Relaxed point defects in AgHg2GaSe4 (I-42m)

Each is one defect in a periodic cell, named by the atoms that it adds and removes. Nearby atoms may have rearranged, and its site needn't be the most stable one. Unless it was free, the lattice is the bulk crystal's, which may come from another functional.

One Ag vacancy (Ag11Ga12Hg24Se48, charge -1), relaxed in r2SCAN:
95
Lattice="-9.144 -9.144 -5.847 9.144 -9.144 -5.847 6.096 -6.096 11.6939" pbc="T T T"
Se -1.536 -16.746 -10.546
Hg -0.075 -15.324 -8.877
Se 1.42 -16.866 -7.23
Se -1.4 -13.641 -7.228
Se 4.664 -13.617 -7.194
Ag 3.029 -15.259 -5.879
Ag -3.036 -15.25 -5.878
Ga 0.004 -12.205 -5.867
Ga 6.096 -12.188 -5.861
Ga -6.095 -12.19 -5.829
Se 4.655 -16.855 -4.504
Se 1.426 -13.63 -4.51
Se 7.513 -13.622 -4.492
Se -1.427 -10.779 -4.517
Se 4.673 -10.765 -4.494
Se -4.679 -7.521 -4.495
Se 1.429 -7.525 -4.502
Hg 9.224 -12.112 -3.029
Hg -6.188 -9.227 -3.019
Hg 6.197 -9.067 -3.024
Hg 3.046 -18.299 -2.917
Hg -0.01 -15.241 -2.92
Hg 6.095 -15.238 -2.916
Hg -3.055 -12.19 -2.913
Hg 3.053 -12.188 -2.939
Hg -0.007 -9.151 -2.925
Hg -3.06 -6.101 -2.935
Hg 3.05 -6.09 -2.911
Se -4.506 -10.559 -1.367
Se 7.725 -10.575 -1.382
Se 4.502 -7.745 -1.381
Se 4.466 -19.906 -1.347
Se 1.616 -16.663 -1.337
Se 7.729 -16.665 -1.334
Se -1.626 -13.814 -1.329
Se 4.457 -13.817 -1.332
Se 1.619 -10.58 -1.338
Se -1.632 -7.729 -1.337
Se 1.625 -4.472 -1.347
Ga 3.053 -21.338 0.023
Ag -0.015 -18.261 0.023
Ag 6.092 -18.292 -0.002
Ga 3.031 -15.235 0.021
Ga 9.163 -15.225 0.002
Ag -0.006 -12.188 0.024
Ag 6.114 -12.184 -0.032
Ga -3.074 -9.155 0.001
Ga 3.068 -9.146 -0.016
Ga 9.147 -9.15 -0.033
Ag -0.008 -6.089 -0.009
Se 1.545 -1.546 1.152
Se 1.619 -19.902 1.347
Se 7.723 -19.907 1.344
Se 4.479 -16.66 1.349
Se 7.72 -13.799 1.338
Se 4.49 -10.578 1.336
Se 10.568 -10.568 1.331
Se 1.634 -7.719 1.329
Se 7.724 -7.722 1.33
Se 4.489 -4.489 1.34
Se 10.596 -16.631 1.371
Se 1.594 -13.828 1.38
Se -1.661 -10.59 1.365
Hg 3.041 -18.279 2.941
Hg 9.145 -18.29 2.904
Hg 6.1 -15.223 2.928
Hg 3.042 -12.191 2.919
Hg 9.159 -12.19 2.936
Hg -0.011 -9.146 2.902
Hg 6.102 -9.137 2.923
Hg 3.042 -6.09 2.936
Hg 12.282 -15.32 3.03
Hg -0.101 -15.16 3.026
Hg -2.985 -12.277 3.022
Se 1.42 -16.859 4.499
Se 7.528 -16.856 4.503
Se 4.672 -13.601 4.517
Se 10.772 -13.611 4.498
Se 7.527 -10.754 4.513
Se 1.432 -10.749 4.501
Se 4.675 -7.52 4.513
Se 1.414 -4.641 4.482
Se -1.513 -13.69 4.695
Ag 3.035 -15.233 5.849
Ag 9.162 -15.235 5.843
Ga -0.003 -12.194 5.824
Ga 6.099 -12.171 5.867
Ag 3.054 -9.135 5.874
Ga 6.09 -6.091 5.882
Ag 3.058 -3.06 5.852
Se 4.69 -10.74 7.23
Se 7.514 -7.519 7.231
Se 4.662 -4.667 7.222
Hg 6.014 -9.054 8.885
Se 4.551 -7.633 10.553

Ag in place of one Hg atom (Ag13Ga12Hg23Se48, charge -1), relaxed in r2SCAN:
96
Lattice="-9.144 -9.144 -5.847 9.144 -9.144 -5.847 6.096 -6.096 11.6939" pbc="T T T"
Se -1.586 -16.624 -10.345
Ag 0.005 -15.24 -8.776
Se 1.377 -16.83 -7.196
Se -1.374 -13.654 -7.199
Se 4.652 -13.61 -7.192
Ga 0.036 -18.291 -5.858
Ag 3.029 -15.26 -5.872
Ag -3.02 -15.223 -5.872
Ga -0.039 -12.192 -5.859
Ga 6.084 -12.197 -5.852
Ag 3.046 -9.158 -5.851
Ga -6.094 -12.186 -5.846
Se -1.416 -16.868 -4.514
Se 4.667 -16.862 -4.505
Se 1.419 -13.613 -4.516
Se 7.524 -13.616 -4.505
Se -7.514 -10.752 -4.511
Se 4.676 -10.768 -4.496
Se -1.436 -10.748 -4.495
Se -4.684 -7.532 -4.504
Se 1.431 -7.523 -4.5
Hg 6.153 -9.097 -2.982
Hg 3.057 -18.306 -2.918
Hg 0.01 -15.243 -2.942
Hg 6.097 -15.242 -2.924
Hg -3.051 -12.187 -2.924
Hg 3.039 -12.199 -2.944
Hg 9.145 -12.166 -2.934
Hg -6.157 -9.096 -2.865
Hg -0.005 -9.145 -2.918
Hg -3.083 -6.096 -2.927
Hg 3.076 -6.097 -2.927
Se 1.63 -4.476 -1.35
Se 4.469 -19.917 -1.332
Se 1.627 -16.665 -1.348
Se 7.716 -16.668 -1.341
Se -1.615 -13.817 -1.349
Se 4.473 -13.809 -1.349
Se -4.474 -10.566 -1.349
Se 1.628 -10.57 -1.342
Se 7.716 -10.562 -1.346
Se -1.627 -7.708 -1.342
Se 4.491 -7.727 -1.344
Ag 6.086 -24.352 0.008
Ag 0.011 -18.297 -0.005
Ag 6.11 -18.303 0.024
Ga -3.039 -15.241 -0.001
Ga 3.06 -15.245 -0.002
Ga 9.145 -15.24 0
Ag 0.009 -12.196 -0.004
Ag 6.107 -12.188 -0.022
Ga -3.049 -9.145 -0.001
Ga 3.057 -9.139 -0.005
Ag 0.004 -6.089 -0.007
Se 7.685 -19.952 1.345
Se 1.633 -19.902 1.337
Se -1.611 -16.67 1.34
Se 4.464 -16.681 1.346
Se 10.562 -16.67 1.348
Se -4.467 -13.816 1.343
Se 1.628 -13.817 1.336
Se 7.707 -13.818 1.337
Se -1.619 -10.576 1.341
Se 4.484 -10.573 1.336
Se 1.624 -7.716 1.341
Se 4.48 -4.478 1.338
Se 10.576 -10.59 1.354
Hg 9.08 -18.34 2.873
Hg 6.097 -15.266 2.92
Hg 0.003 -15.232 2.937
Hg 12.186 -15.247 2.919
Hg -3.051 -12.19 2.942
Hg 3.051 -12.188 2.918
Hg 9.143 -12.202 2.923
Hg -0.001 -9.143 2.923
Hg 6.118 -9.139 2.909
Hg 3.05 -6.09 2.924
Hg 3.096 -18.35 2.986
Se 1.429 -16.868 4.496
Se 7.526 -16.869 4.508
Se -1.411 -13.606 4.506
Se 4.674 -13.624 4.498
Se 10.753 -13.631 4.495
Se 1.445 -10.756 4.49
Se 7.519 -10.772 4.505
Se 4.68 -7.524 4.498
Se 1.42 -4.666 4.497
Ag 3.033 -15.23 5.848
Ag 3.052 -9.132 5.846
Ag 3.054 -3.052 5.84
Ga 0.002 -12.153 5.862
Ga 6.091 -12.196 5.85
Ga 12.196 -12.232 5.859
Se 4.664 -10.768 7.194
Hg 6.09 -9.139 8.776
Se 4.474 -7.715 10.357

One Se vacancy (Ag6Ga6Hg12Se23, charge +2), relaxed in r2SCAN+rVV10:
47
Lattice="3.0316 -9.0948 -5.8067 3.0316 9.0948 -5.8067 9.0948 -3.0316 5.8067" pbc="T T T"
Hg 6.15 -3.114 -8.731
Se 4.628 -1.428 -7.274
Se 7.504 -4.705 -7.176
Se 10.661 -1.489 -7.128
Se 4.592 4.602 -7.135
Ga 6.041 -6.079 -5.853
Ag 9.042 -3.118 -5.832
Ag 3.063 -3.015 -5.824
Ag 15.143 -3.035 -5.795
Ga 5.651 -0.388 -5.453
Se 7.562 -7.357 -4.484
Se 10.735 -4.599 -4.494
Se 4.777 -4.537 -4.497
Se 7.525 -1.416 -4.503
Se 13.533 -1.424 -4.494
Se 10.671 1.349 -4.495
Se 7.42 4.598 -4.51
Se 4.643 7.479 -4.503
Se 4.611 1.438 -4.445
Hg 6.53 -9.362 -3.303
Hg 2.756 -5.582 -3.337
Hg 9.255 -6.041 -2.868
Hg 12.023 -2.928 -2.895
Hg 2.912 0.023 -2.874
Hg 6.153 2.967 -2.855
Hg 12.056 3.019 -2.924
Hg 9.077 5.971 -2.918
Hg 6.132 -2.965 -2.78
Hg 9.052 0.056 -2.845
Se 7.768 -4.43 -1.378
Se 10.55 -7.696 -1.314
Se 4.426 -1.577 -1.346
Se 10.489 -1.563 -1.299
Se 1.545 1.621 -1.313
Se 10.536 4.454 -1.321
Se 7.669 1.587 -1.243
Ga 9.077 -9.116 -0.063
Ga 3.017 -3.042 -0.066
Ga 9.115 -3.021 0.032
Ag 12.079 -0.005 0.024
Ga 9.124 3.046 0.023
Ag 6.025 -0.028 0.052
Ag 6.397 -5.743 0.339
Se 10.517 -4.492 1.333
Se 7.637 -1.647 1.347
Se 10.519 1.614 1.357
Hg 9.064 -0.015 2.849

One Se vacancy (Ag6Ga6Hg12Se23, charge -2), relaxed in r2SCAN+rVV10:
47
Lattice="3.0316 -9.0948 -5.8067 3.0316 9.0948 -5.8067 9.0948 -3.0316 5.8067" pbc="T T T"
Ag 6.075 -0.044 -11.333
Hg 6.058 -2.821 -8.933
Hg 6.608 2.039 -7.442
Se 10.695 -1.313 -7.309
Se 4.899 4.514 -7.296
Se 7.36 -4.558 -7.205
Se 4.435 -1.557 -7.171
Ag 9.064 -2.9 -5.989
Ga 5.724 0.126 -5.968
Ga 6.065 -6.035 -5.785
Ga 12.178 -0.13 -5.813
Ga 5.984 6.051 -5.811
Ag 3.124 -3.319 -5.657
Se 7.337 -1.268 -4.696
Se 7.529 -7.549 -4.617
Se 10.662 -4.583 -4.616
Se 10.695 1.416 -4.572
Se 7.476 4.547 -4.53
Se 4.392 1.424 -4.398
Se 13.689 -1.234 -4.304
Se 4.919 7.6 -4.315
Se 4.553 -4.978 -4.239
Hg 5.91 -2.999 -3.219
Hg 12.197 -3.002 -3.096
Hg 9.062 -6.062 -3.036
Hg 9.054 -0.039 -3.036
Hg 12.164 2.858 -2.874
Hg 5.923 3.039 -2.909
Hg 9.07 5.999 -2.899
Hg 2.87 -0.086 -2.794
Hg 6.271 -7.95 -2.102
Se 7.707 -4.314 -1.51
Se 10.47 -7.663 -1.363
Se 4.462 -1.667 -1.361
Se 10.542 -1.581 -1.43
Se 7.669 1.625 -1.429
Se 1.533 1.607 -1.262
Se 10.619 4.46 -1.327
Ag 6.056 -5.973 -0.197
Ag 12.166 0.131 -0.164
Ga 9.156 -3.035 -0.07
Ag 6.137 -0.073 -0.082
Ga 9.087 3.057 -0.079
Se 10.515 -4.54 1.28
Se 7.714 -1.667 1.319
Se 10.483 1.625 1.279
Hg 9.092 0.005 2.916

One Se vacancy (Ag6Ga6Hg12Se23, charge -1, atomic moments summing to 0.7 μB), relaxed in r2SCAN+rVV10:
47
Lattice="3.0316 -9.0948 -5.8067 3.0316 9.0948 -5.8067 9.0948 -3.0316 5.8067" pbc="T T T"
Ag 6.089 -0.033 -11.339
Hg 6.07 -2.83 -8.941
Hg 6.612 2.119 -7.497
Se 10.68 -1.311 -7.296
Se 4.872 4.508 -7.322
Se 7.359 -4.567 -7.196
Se 4.492 -1.506 -7.172
Ag 9.058 -2.916 -5.989
Ga 5.787 0.104 -5.911
Ga 6.05 -6.025 -5.778
Ga 12.178 -0.124 -5.81
Ga 5.983 6.039 -5.829
Ag 3.136 -3.278 -5.651
Se 7.369 -1.28 -4.662
Se 7.511 -7.529 -4.554
Se 10.673 -4.569 -4.612
Se 10.667 1.387 -4.569
Se 7.484 4.542 -4.557
Se 4.438 1.451 -4.433
Se 13.694 -1.235 -4.312
Se 4.918 7.592 -4.33
Se 4.536 -4.975 -4.233
Hg 5.892 -2.999 -3.202
Hg 12.192 -2.981 -3.088
Hg 9.134 -6.047 -3.017
Hg 9.049 -0.045 -2.971
Hg 12.131 2.895 -2.905
Hg 5.944 3.062 -2.908
Hg 9.076 5.991 -2.926
Hg 2.879 -0.075 -2.821
Hg 6.223 -8.081 -2.195
Se 7.674 -4.351 -1.52
Se 4.455 -1.65 -1.362
Se 10.527 -1.607 -1.406
Se 7.643 1.628 -1.398
Se 10.488 -7.666 -1.345
Se 1.551 1.606 -1.276
Se 10.609 4.47 -1.327
Ag 6.081 -6.037 -0.206
Ag 12.145 0.137 -0.169
Ga 9.116 -3.056 -0.069
Ag 6.109 -0.062 -0.054
Ga 9.087 3.055 -0.072
Se 10.511 -4.535 1.271
Se 7.698 -1.658 1.319
Se 10.484 1.626 1.286
Hg 9.094 0 2.912

One Ag vacancy (Ag5Ga6Hg12Se24, charge -1), relaxed in r2SCAN+rVV10:
47
Lattice="3.0316 -9.0948 -5.8067 3.0316 9.0948 -5.8067 9.0948 -3.0316 5.8067" pbc="T T T"
Hg 6.143 -2.958 -8.833
Hg 9.003 -0.097 -8.812
Hg 5.966 2.943 -8.818
Se 7.474 -4.616 -7.172
Se 4.645 -1.433 -7.183
Se 10.709 -1.379 -7.191
Se 7.467 1.41 -7.177
Se 4.683 4.619 -7.17
Ga 6.043 -6.053 -5.847
Ag 9.132 -3.018 -5.844
Ga 6.046 -0.006 -5.823
Ga 12.138 0.007 -5.786
Ag 9.081 3.007 -5.832
Ga 6.071 6.057 -5.778
Se 13.643 -1.528 -4.701
Se 4.54 7.573 -4.702
Se 7.457 -7.468 -4.474
Se 4.639 -4.643 -4.47
Se 10.703 -4.645 -4.469
Se 7.487 -1.427 -4.492
Se 4.607 1.391 -4.461
Se 10.725 1.448 -4.443
Se 7.518 4.643 -4.442
Hg 12.226 -2.96 -3.009
Hg 9.091 -6.078 -2.912
Hg 6.052 -3.031 -2.9
Hg 9.107 -0.014 -2.904
Hg 6.05 3.013 -2.916
Hg 2.918 0.083 -2.809
Hg 12.048 3.111 -2.778
Hg 9.188 5.967 -2.791
Se 10.551 -1.639 -1.353
Se 10.522 -7.672 -1.341
Se 7.682 -4.449 -1.326
Se 4.447 -1.61 -1.337
Se 7.672 1.595 -1.326
Se 1.5 1.507 -1.116
Se 10.625 4.547 -1.096
Ag 12.129 -6.05 -0.012
Ga 9.116 -3.034 0.019
Ag 6.047 -0.014 0.029
Ag 12.123 0.028 -0.014
Ga 9.106 3.029 -0.001
Se 10.516 -4.47 1.37
Se 7.68 -1.626 1.362
Se 10.488 1.58 1.372
Hg 9.175 -0.1 2.995

One Hg vacancy (Ag6Ga6Hg11Se24, charge -2), relaxed in r2SCAN+rVV10:
47
Lattice="3.0316 -9.0948 -5.8067 3.0316 9.0948 -5.8067 9.0948 -3.0316 5.8067" pbc="T T T"
Hg 6.05 -2.953 -8.729
Hg 8.998 0.146 -8.564
Se 7.192 1.533 -7.33
Se 4.919 4.524 -7.347
Se 10.716 -1.398 -7.155
Se 7.473 -4.623 -7.143
Se 4.592 -1.456 -7.08
Ag 8.961 2.918 -5.988
Ag 3.164 3.152 -5.981
Ga 5.967 6.055 -5.855
Ga 6.025 -6.004 -5.764
Ag 9.113 -3.021 -5.796
Ga 6.123 0.016 -5.849
Ag 3.151 -3.195 -5.661
Ag 15.011 -2.861 -5.665
Ga 12.163 -0.044 -5.742
Se 7.483 -7.505 -4.49
Se 4.62 1.402 -4.504
Se 10.672 1.471 -4.524
Se 7.47 4.644 -4.52
Se 4.643 7.55 -4.489
Se 10.735 -4.637 -4.425
Se 7.46 -1.435 -4.438
Se 4.505 -4.948 -4.277
Se 13.681 -1.112 -4.25
Hg 5.88 -3.13 -3.061
Hg 12.321 -2.948 -3.035
Hg 9.028 -6.061 -2.876
Hg 3.02 -0.049 -2.929
Hg 9.168 -0.023 -2.909
Hg 6.035 3.031 -2.946
Hg 9.071 6.026 -2.92
Hg 12.186 2.868 -2.76
Se 7.7 1.633 -1.354
Se 10.508 -7.665 -1.323
Se 7.62 -4.415 -1.339
Se 4.469 -1.619 -1.322
Se 10.573 -1.641 -1.332
Se 1.63 1.585 -1.322
Se 10.562 4.481 -1.308
Ga 9.124 -3.058 -0.005
Ag 6.09 0.001 -0.015
Ga 9.113 3.055 0.011
Se 10.496 -4.527 1.333
Se 7.699 -1.624 1.339
Se 10.553 1.588 1.298
Hg 9.119 0.004 2.933

One Hg vacancy (Ag6Ga6Hg11Se24, charge -1, atomic moments summing to 0.7 μB), relaxed in r2SCAN+rVV10:
47
Lattice="3.0316 -9.0948 -5.8067 3.0316 9.0948 -5.8067 9.0948 -3.0316 5.8067" pbc="T T T"
Hg 6.061 -2.969 -8.734
Hg 9.003 0.141 -8.544
Se 7.214 1.551 -7.304
Se 4.909 4.519 -7.333
Se 7.47 -4.625 -7.129
Se 4.595 -1.459 -7.09
Se 10.715 -1.413 -7.15
Ag 8.982 2.938 -5.961
Ag 3.155 3.146 -5.968
Ga 5.97 6.061 -5.851
Ga 6.033 -6.028 -5.757
Ag 9.116 -3.025 -5.783
Ga 6.107 0.018 -5.847
Ag 3.134 -3.161 -5.68
Ag 15.036 -2.865 -5.669
Ga 12.156 -0.047 -5.744
Se 7.488 -7.513 -4.472
Se 4.607 1.411 -4.504
Se 10.675 1.468 -4.522
Se 7.463 4.641 -4.517
Se 4.641 7.555 -4.481
Se 10.738 -4.638 -4.425
Se 7.46 -1.434 -4.444
Se 4.483 -4.925 -4.31
Se 13.699 -1.121 -4.264
Hg 5.874 -3.124 -3.07
Hg 12.321 -2.948 -3.046
Hg 9.037 -6.053 -2.868
Hg 3.006 -0.064 -2.937
Hg 9.164 -0.023 -2.906
Hg 6.032 3.036 -2.94
Hg 9.079 6.022 -2.928
Hg 12.181 2.87 -2.748
Se 7.696 1.632 -1.361
Se 10.52 -7.673 -1.316
Se 7.612 -4.413 -1.347
Se 4.466 -1.614 -1.329
Se 10.578 -1.645 -1.341
Se 1.629 1.582 -1.327
Se 10.568 4.487 -1.306
Ga 9.115 -3.05 -0.013
Ag 6.093 0.006 -0.018
Ga 9.114 3.05 0.002
Se 10.486 -4.535 1.32
Se 7.696 -1.617 1.335
Se 10.556 1.585 1.296
Hg 9.122 -0.002 2.926

One Ga vacancy (Ag6Ga5Hg12Se24, charge -3), relaxed in r2SCAN+rVV10:
47
Lattice="3.0316 -9.0948 -5.8067 3.0316 9.0948 -5.8067 9.0948 -3.0316 5.8067" pbc="T T T"
Ag 6.022 -0.033 -11.491
Hg 5.852 -2.918 -8.608
Hg 8.97 0.216 -8.62
Se 10.699 -1.379 -7.157
Se 7.48 -4.595 -7.125
Se 4.694 4.622 -7.142
Se 4.777 -1.291 -6.954
Se 7.344 1.277 -6.966
Ag 8.994 2.954 -5.916
Ga 6.058 -6.022 -5.804
Ga 12.137 -0.02 -5.767
Ag 9.038 -2.91 -5.667
Ag 3.162 2.98 -5.656
Se 7.334 -1.277 -4.635
Se 4.794 1.26 -4.643
Se 7.498 -7.512 -4.527
Se 4.635 -4.591 -4.487
Se 10.706 -4.634 -4.51
Se 10.672 1.395 -4.466
Se 7.448 4.613 -4.464
Se 13.54 -1.385 -4.372
Se 4.669 7.463 -4.398
Hg 6.278 -2.941 -3.013
Hg 9.05 -0.313 -3.008
Hg 3.13 0.236 -3.006
Hg 5.777 2.95 -2.998
Hg 9.069 -6.049 -2.935
Hg 12.153 2.953 -2.906
Hg 9.02 6.043 -2.898
Hg 3.31 -6.148 -2.807
Hg 12.242 -3.232 -2.795
Se 7.709 1.625 -1.482
Se 4.43 -1.63 -1.421
Se 10.513 -7.67 -1.332
Se 7.659 -4.473 -1.294
Se 10.571 -1.622 -1.294
Se 1.585 1.589 -1.282
Se 10.524 4.446 -1.339
Ag 6.096 -0.004 -0.168
Ag 12.147 -5.96 -0.147
Ga 9.055 2.993 -0.06
Ga 3.046 -2.992 0.001
Ga 9.126 -3.039 0.017
Se 7.651 -1.616 1.324
Se 10.523 1.604 1.296
Se 10.523 -4.438 1.388
Hg 9.112 -0.011 2.896

One Ga vacancy (Ag6Ga5Hg12Se24, charge -2, atomic moments summing to 0.7 μB), relaxed in r2SCAN+rVV10:
47
Lattice="3.0316 -9.0948 -5.8067 3.0316 9.0948 -5.8067 9.0948 -3.0316 5.8067" pbc="T T T"
Ag 6.03 -0.003 -11.476
Hg 5.847 -2.911 -8.631
Hg 8.963 0.216 -8.625
Se 10.69 -1.375 -7.157
Se 7.471 -4.603 -7.148
Se 4.688 4.61 -7.14
Se 4.78 -1.293 -6.962
Se 7.35 1.287 -6.96
Ag 9.046 2.943 -5.93
Ga 6.062 -6.029 -5.808
Ga 12.136 -0.025 -5.769
Ag 9.031 -2.933 -5.747
Ag 3.161 2.965 -5.723
Se 7.334 -1.273 -4.64
Se 4.807 1.258 -4.637
Se 7.492 -7.512 -4.522
Se 4.634 -4.583 -4.507
Se 10.695 -4.627 -4.506
Se 10.666 1.388 -4.458
Se 7.463 4.599 -4.483
Se 13.543 -1.37 -4.359
Se 4.666 7.465 -4.399
Hg 6.234 -2.922 -3.001
Hg 9.02 -0.262 -2.984
Hg 3.134 0.218 -2.995
Hg 5.847 2.943 -2.984
Hg 9.074 -6.067 -2.932
Hg 12.126 2.966 -2.904
Hg 9.021 6.019 -2.886
Hg 3.328 -6.129 -2.809
Hg 12.259 -3.234 -2.814
Se 4.423 -1.629 -1.413
Se 7.703 1.618 -1.441
Se 10.513 -7.667 -1.319
Se 7.66 -4.453 -1.317
Se 10.565 -1.628 -1.303
Se 1.592 1.584 -1.293
Se 10.536 4.456 -1.313
Ag 12.146 -5.947 -0.137
Ag 6.086 -0.014 -0.134
Ga 3.038 -3 0.013
Ga 9.114 -3.033 0.024
Ga 9.071 3.004 -0.036
Se 7.637 -1.625 1.339
Se 10.526 1.583 1.301
Se 10.521 -4.445 1.388
Hg 9.092 -0.016 2.905

One interstitial Se atom (Ag6Ga6Hg12Se25, charge -2), loosely relaxed in r2SCAN+rVV10:
49
Lattice="3.0316 -9.0948 -5.8067 3.0316 9.0948 -5.8067 9.0948 -3.0316 5.8067" pbc="T T T"
Hg 6.457 -2.693 -8.697
Hg 6.195 2.853 -8.611
Se 11.05 -1.527 -7.182
Se 4.702 -1.378 -7.181
Se 4.841 4.735 -7.241
Se 7.667 1.332 -7.069
Se 7.533 -4.522 -6.984
Ga 5.998 -5.946 -5.764
Ag 9.357 -2.937 -5.805
Ga 6.131 -0.033 -5.791
Ag 8.999 3.208 -5.627
Se 4.425 1.277 -4.68
Se 7.475 -7.452 -4.628
Se 4.845 7.804 -4.57
Se 10.822 -4.692 -4.466
Se 7.499 -1.53 -4.48
Se 10.575 1.302 -4.458
Se 4.522 -4.606 -4.45
Se 7.213 4.68 -4.357
Se 13.476 -1.413 -4.299
Hg 5.396 3.095 -3.131
Hg 9.345 -6.361 -3.031
Hg 2.949 -0.25 -2.953
Hg 11.998 2.808 -2.876
Hg 9.567 5.418 -2.869
Hg 6.46 -9.167 -2.817
Hg 6.127 -3.202 -2.831
Hg 11.92 -3.014 -2.759
Hg 8.794 -0.034 -2.679
Se 7.853 2.279 -2.039
Se 7.734 -4.77 -1.491
Se 4.619 -1.497 -1.399
Se 1.672 1.585 -1.334
Se 10.657 -7.712 -1.2
Se 10.332 -1.607 -1.208
Se 10.718 4.219 -0.994
Ag 5.946 0.835 -0.916
Ag 12.152 0.14 -0.211
Ag 12.03 -11.954 0.043
Ag 12.123 -5.89 -0.004
Ga 8.84 -3.181 -0.021
Ga 3.137 -2.885 -0.018
Ga 9.136 -9.037 0.069
Ga 9.131 2.634 0.241
Se 8.02 0.596 0.82
Se 6.985 -2.18 0.989
Se 10.319 -4.518 1.347
Se 11.083 1.738 1.532
Hg 9.344 -0.123 2.836

One interstitial Ag atom (Ag7Ga6Hg12Se24, charge +1), relaxed in r2SCAN+rVV10:
49
Lattice="3.0316 -9.0948 -5.8067 3.0316 9.0948 -5.8067 9.0948 -3.0316 5.8067" pbc="T T T"
Hg 6.299 -2.916 -8.54
Se 7.48 1.422 -7.153
Se 7.565 -4.662 -7.066
Se 4.633 -1.457 -7.104
Se 10.641 -1.333 -7.12
Se 4.609 4.641 -7.068
Ga 6.084 -6.088 -5.789
Ag 3.036 -3.102 -5.809
Ag 9.079 -2.939 -5.765
Ga 6.048 0.028 -5.822
Ag 9.098 2.987 -5.818
Se 4.515 1.397 -4.569
Se 7.559 -7.528 -4.543
Se 4.662 -4.668 -4.466
Se 10.673 -4.591 -4.485
Se 7.401 -1.42 -4.452
Se 13.616 -1.34 -4.494
Se 10.727 1.444 -4.457
Se 7.482 4.617 -4.507
Se 4.637 7.527 -4.502
Hg 12.379 -3.156 -3.098
Hg 5.822 3.1 -3.117
Hg 6.064 -9.013 -2.976
Hg 9.104 -0.032 -3.014
Hg 9.054 -6.044 -2.941
Hg 6.022 -3.058 -2.857
Hg 3.062 -0.08 -2.895
Hg 12.151 3.03 -2.87
Hg 3.029 -5.987 -2.832
Hg 8.85 5.952 -2.715
Se 10.543 -1.798 -1.453
Se 7.663 1.773 -1.473
Se 10.492 -7.646 -1.361
Se 1.671 1.596 -1.358
Se 7.648 -4.5 -1.332
Se 4.497 -1.584 -1.276
Se 10.547 4.499 -1.329
Ag 12.136 -12.068 -0.036
Ga 9.103 -9.063 0
Ga 9.112 -3.135 0.011
Ga 3.039 -3.007 0.007
Ag 6.259 -0.019 -0.021
Ag 9.099 -0.006 -0.004
Ag 11.935 0.033 -0.026
Ga 9.089 3.115 -0.005
Se 10.558 -4.525 1.343
Se 7.659 -1.801 1.451
Se 10.524 1.785 1.464
Hg 9.087 -0.022 3.002

One interstitial Hg atom (Ag6Ga6Hg13Se24, charge +2), relaxed in r2SCAN+rVV10:
49
Lattice="3.0316 -9.0948 -5.8067 3.0316 9.0948 -5.8067 9.0948 -3.0316 5.8067" pbc="T T T"
Hg 6.439 -2.874 -8.38
Se 7.415 1.48 -7.179
Se 7.627 -4.79 -7.148
Se 4.63 -1.481 -7.089
Se 10.477 -1.252 -7.075
Se 4.586 4.683 -7.146
Ag 9.075 2.994 -5.852
Ga 6.185 -6.15 -5.776
Ag 8.912 -2.952 -5.815
Ga 6.025 0.051 -5.836
Ga 11.972 0.07 -5.719
Se 10.803 -4.427 -4.651
Se 4.549 1.517 -4.619
Se 7.502 4.701 -4.578
Se 7.633 -7.599 -4.525
Se 4.736 -4.704 -4.503
Se 13.508 -1.325 -4.486
Se 4.558 7.544 -4.509
Se 7.36 -1.389 -4.438
Se 10.598 1.478 -4.382
Hg 9.043 -5.748 -3.345
Hg 3.211 -0.266 -3.262
Hg 6.139 2.959 -3.109
Hg 5.955 -8.935 -3.009
Hg 2.991 -5.944 -2.919
Hg 12.277 -3.078 -2.908
Hg 9.033 -0.055 -2.905
Hg 6.017 -3.035 -2.825
Hg 8.624 6.055 -2.649
Hg 12.077 -9.218 -1.511
Se 10.532 4.636 -1.515
Se 10.212 -7.604 -1.43
Se 7.676 -4.588 -1.444
Se 10.523 -1.675 -1.412
Se 1.895 1.402 -1.359
Se 7.706 1.691 -1.368
Se 4.435 -1.544 -1.325
Ga 9.128 -3.176 -0.156
Ga 9.165 3.209 -0.172
Ag 12.062 -12.007 -0.052
Ag 12.139 -6.334 -0.132
Ag 11.907 0.111 -0.062
Ga 2.967 -2.969 -0.028
Ag 6.28 -0.106 -0.035
Se 10.556 -4.608 1.157
Se 7.626 -1.948 1.313
Hg 9.111 0.033 1.323
Se 10.625 1.983 1.33
Hg 9.116 -6.016 2.86

One interstitial Ga atom (Ag6Ga7Hg12Se24, charge +3), loosely relaxed in r2SCAN+rVV10:
49
Lattice="3.0316 -9.0948 -5.8067 3.0316 9.0948 -5.8067 9.0948 -3.0316 5.8067" pbc="T T T"
Hg 6.451 -2.938 -8.39
Se 4.603 -1.501 -7.175
Se 10.604 -1.203 -7.175
Se 7.476 1.42 -7.136
Se 4.639 4.651 -7.065
Se 7.681 -4.756 -7.042
Ga 6.031 -0.014 -5.887
Ga 6.107 -6.102 -5.769
Ag 3.053 -3.123 -5.819
Ag 9.132 -2.867 -5.839
Ag 9.088 2.96 -5.797
Ga 6.065 6.073 -5.741
Se 4.497 1.296 -4.576
Se 7.549 -7.513 -4.482
Se 4.685 -4.652 -4.495
Se 10.686 -4.519 -4.498
Se 7.286 -1.551 -4.512
Se 13.625 -1.225 -4.485
Se 7.517 4.608 -4.465
Se 4.529 7.476 -4.524
Se 10.787 1.527 -4.43
Hg 9.062 -0.071 -3.466
Hg 5.729 3.106 -3.264
Hg 12.532 -3.156 -3.223
Hg 5.911 -8.995 -3.082
Hg 9.046 -5.948 -3.003
Hg 3.078 -0.212 -2.913
Hg 3.105 -5.939 -2.808
Hg 5.986 -3.141 -2.76
Hg 12.184 3.093 -2.781
Hg 8.708 5.947 -2.571
Se 10.432 -7.558 -1.365
Se 10.365 -1.593 -1.415
Se 7.842 1.572 -1.4
Se 7.659 -4.522 -1.287
Se 1.773 1.501 -1.324
Se 10.533 4.552 -1.315
Se 4.495 -1.616 -1.228
Ag 12.082 -11.983 -0.009
Ga 9.082 -9.013 -0.011
Ga 9.122 -3.153 0.015
Ag 6.133 0.017 -0.002
Ga 9.11 -0.008 -0.014
Ag 12.077 0 -0.041
Ga 9.092 3.15 0.011
Se 10.551 -4.555 1.317
Se 7.83 -1.587 1.39
Se 10.372 1.579 1.394
Hg 9.09 -0.059 3.406
